Relaxed structures from a DFT study of an O vacancy near the interface of amorphous Al2O3 on amorphous InGaZn4O7

They can include metastable forms and reference structures, such as a clean host or a free molecule. Learned potentials proposed many of the starting structures, and made any amorphous part.

A reaction's end (Al52Ga11H2In11O154Zn44, charge +2), relaxed in HSE06:
274
Lattice="11 0 0 0 11 0 0 0 25.5228" pbc="T T T"
Al 3.626 1.344 0.009
O 8.527 7.742 0.116
Zn 3.322 4.353 0.222
Zn 0.65 1.39 0.343
O 5.374 4.067 0.3
Zn 5.013 8.543 0.35
Al 10.704 4.559 0.379
Zn 2.14 7.064 0.484
Zn 10.478 7.899 0.48
O 7.107 9.821 0.533
Ga 6.578 0.549 0.578
In 7.571 5.826 0.704
O 3.172 8.862 0.784
O 5.977 7.217 1.417
O 2.896 5.66 1.505
Zn 8.614 2.305 1.56
O 3.95 1.889 1.662
O 10.426 1.581 1.872
O 6.838 1.42 2.145
O 7.741 4.014 2.062
O 10.832 4.488 2.147
O 0.816 7.634 2.098
In 7.721 8.482 2.092
In 5.672 3.253 2.353
Zn 4.425 6.544 2.422
O 8.611 6.597 2.501
Zn 1.285 5.742 2.672
Zn 2.349 8.97 2.662
O 1.682 10.766 2.848
O 9.509 9.392 2.912
Zn 10.749 10.899 2.86
Ga 3.043 1.008 3.043
Zn 0.317 2.806 3.229
O 4.808 4.913 3.366
Zn 10.471 7.776 3.61
O 3.753 7.953 3.63
O 6.915 9.614 3.598
In 8.913 4.871 3.667
O 4.371 0.061 3.849
O 2.177 2.499 3.786
Zn 6.268 0.682 3.908
O 5.553 2.576 4.389
O 1.921 5.504 4.502
Zn 5.268 8.96 4.458
Ga 8.592 10.031 4.565
O 10.167 3.407 4.714
In 3.369 3.898 4.736
O 10.237 0.172 4.794
Zn 5.706 5.746 4.89
O 0.887 8.415 4.896
O 9.968 6.298 4.992
Zn 2.575 7.367 5.113
O 7.553 5.073 5.295
O 7.645 0.43 5.36
Zn 0.847 10.309 5.48
O 6.298 7.412 5.568
Zn 4.214 0.486 5.743
O 8.922 8.604 5.667
In 0.349 4.836 5.777
Zn 9.39 1.564 5.948
Ga 8.065 6.902 5.915
O 4.629 4.652 6.136
O 2.375 0.236 6.237
In 6.426 3.241 6.223
O 5.063 9.774 6.201
In 10.672 7.901 6.646
O 1.82 3.605 6.669
O 3.23 7.764 6.872
Zn 6.603 10.837 6.929
O 5.346 1.479 7.018
Zn 1.529 1.686 7.087
O 8.169 2.468 7.157
Zn 5.323 8.188 7.276
O 0.552 6.154 7.445
O 0.67 9.507 7.444
Zn 2.766 9.607 7.482
O 10.695 1.485 7.592
O 8.766 6.991 7.704
Zn 4.692 5.14 8.021
O 6.254 4.058 8.224
Zn 2.326 6.799 8.25
O 6.744 9.643 8.438
Ga 1.981 3.86 8.539
O 5.619 6.779 8.543
Zn 4.245 1.202 8.595
Zn 9.711 2.871 8.558
Zn 0.026 10.86 8.674
Zn 7.01 2.389 8.834
O 2.566 2.144 8.9
Zn 7.31 5.64 8.876
O 3.836 10.322 8.939
Zn 10.264 5.721 9.005
O 3.113 5.147 9.137
In 8.315 8.548 9.177
O 8.796 4.484 9.338
O 0.405 4.008 9.428
O 9.51 10.145 9.711
O 2.342 7.778 9.849
O 5.701 1.407 9.939
O 8.582 2.055 10.087
Zn 5.702 10.255 10.102
O 10.465 7.145 10.281
O 1.178 10.975 10.258
O 7.551 7.092 10.419
Zn 5.536 7.29 10.407
In 2.857 9.625 10.712
Ga 8.58 0.39 10.844
In 2.155 1.696 10.982
Ga 8.443 3.683 11.12
Ga 1.104 7.28 11.076
Zn 3.486 5.103 11.249
O 4.771 8.852 11.246
Ga 5.418 2.475 11.398
O 6.622 3.894 11.353
Zn 0.432 4.4 11.398
Zn 10.796 9.98 11.42
O 7.202 10.365 11.351
O 3.718 3.182 11.509
Zn 9.002 6.958 11.735
O 3.488 0.327 11.829
O 9.623 4.937 11.836
O 4.961 6.143 11.942
O 1.725 5.78 12.051
O 1.216 8.825 12.062
O 9.802 0.432 12.194
O 0.752 2.659 12.165
O 9.432 8.649 12.658
Zn 6.484 5.298 12.772
O 8.479 2.639 12.886
Zn 4.746 7.847 12.975
Zn 7.771 9.573 13.013
O 5.648 1.629 13.131
Ga 10.21 1.985 13.136
Al 4.132 0.539 13.424
O 8.018 6.23 13.601
Zn 0.043 8.579 13.707
Zn 9.687 5.284 13.787
O 3.026 7.536 13.875
Al 2.03 6.075 14.013
Ga 7.133 2.419 14.104
Zn 1.599 2.688 14.137
Zn 4.333 3.253 14.066
O 6.356 8.307 14.098
O 2.755 4.436 14.224
O 0.249 6.661 14.236
O 3.217 1.663 14.315
O 6.208 4.062 14.333
O 4.244 9.982 14.326
O 0.224 1.256 14.432
O 10.548 3.728 14.379
O 7.235 10.617 14.597
Al 2.879 8.92 14.935
O 1.261 9.624 14.868
Al 7.589 7.303 14.956
Al 5.808 9.744 15.222
Al 0.397 0.01 15.566
O 7.816 1.874 15.757
O 9.044 7.832 15.832
Al 8.154 0.169 15.952
Al 5.915 4.753 16.046
O 4.393 5.701 15.992
O 1.865 6.018 15.99
O 9.745 10.422 15.961
Al 10.771 3.767 16.091
Al 2.993 4.448 16.12
Al 0.223 6.686 16.052
O 4.622 3.248 16.164
O 6.898 6.336 16.244
O 1.51 3.278 16.253
O 5.349 0.159 16.531
O 10.111 5.411 16.57
O 3.213 8.405 16.581
O 6.337 8.866 16.678
Al 9.754 8.952 16.941
O 7.392 4.123 16.991
O 0.913 0.55 17.079
Al 4.856 1.774 17.097
O 0.342 8.16 17.073
O 9.873 2.857 17.23
Al 3.538 6.505 17.371
Al 1.628 2.018 17.507
Al 7.981 2.515 17.506
Al 8.527 5.376 17.482
O 7.754 10.971 17.694
Al 6.449 7.444 17.78
Al 1.939 8.629 17.796
O 3.291 1.538 17.923
O 3.111 4.738 17.9
Al 6.087 10.214 17.919
O 6.186 2.295 18.228
O 5.048 6.564 18.428
O 7.792 6.579 18.574
O 2.453 7.194 18.616
O 9.497 9.388 18.655
O 2.191 10.004 18.825
O 1.118 2.947 18.924
O 8.815 1.867 19.065
Al 10.207 3.056 19.067
O 9.184 4.555 19.067
O 6.042 8.821 19.071
Al 8.961 0.108 19.164
Al 3.287 0.321 19.198
O 5.04 0.08 19.256
Al 2.553 4.179 19.423
Al 5.763 3.093 19.721
Al 10.041 8.44 20.016
O 3.972 3.118 20.077
O 6.483 4.684 20.086
O 1.203 5.274 20.068
Al 8.197 5.584 20.107
Al 5.229 5.942 20.062
O 10.684 0.193 20.239
O 0.754 8.363 20.178
Al 2.086 6.948 20.319
Al 1.197 10.106 20.406
O 9.325 6.955 20.467
Al 5.087 8.658 20.546
O 7.721 10.797 20.463
O 3.614 5.591 20.624
Al 6.058 0.35 20.701
O 2.456 0.395 20.774
O 10.542 2.986 20.93
O 3.374 8.339 20.978
O 5.897 2.035 21.152
O 5.901 7.169 21.183
Al 0.667 4.255 21.35
Al 10.769 1.371 21.63
O 9.548 9.129 21.637
O 5.365 10.019 21.641
Al 4.2 2.628 21.822
O 2.278 3.696 22.019
Al 8.341 10.356 22.039
O 8.414 5.493 22.087
O 1.903 6.65 22.13
Al 9.024 7.328 22.149
O 0.98 10.039 22.36
O 9.293 0.964 22.498
Al 3.293 5.335 22.461
Al 2.37 0.306 22.572
Al 3.039 8.056 22.744
O 3.97 1.142 22.772
O 4.705 4.093 22.78
O 1.079 1.613 22.898
O 0.007 4.791 22.924
Al 6.005 7.238 23.05
O 7.651 8.031 22.953
O 6.989 0.039 23.175
H 6.877 3.14 23.177
O 4.265 6.782 23.162
O 10.429 7.403 23.258
Al 9.339 4.917 23.384
Al 10.691 9.244 23.358
Al 5.119 10.554 23.38
O 3.304 9.821 23.473
Al 1.667 3.253 23.748
Al 0.946 6.358 23.667
H 7.116 3.054 23.9
Al 8.452 0.679 23.98
O 9.053 9.975 23.968
O 2.321 5.076 24.068
O 5.752 8.804 24.122
Al 5.635 4.481 24.176
O 6.592 5.899 24.194
O 1.99 7.838 24.221
Al 7.652 8.907 24.551
O 3.055 2.755 24.744
Al 2.137 9.57 24.983
O 5.061 0.419 25.071
O 0.455 3.171 25.127
O 9.081 4.653 25.072
O 0.324 9.465 25.062
O 8.019 1.569 25.345
O 2.176 0.336 25.405
O 0.316 6.127 25.393
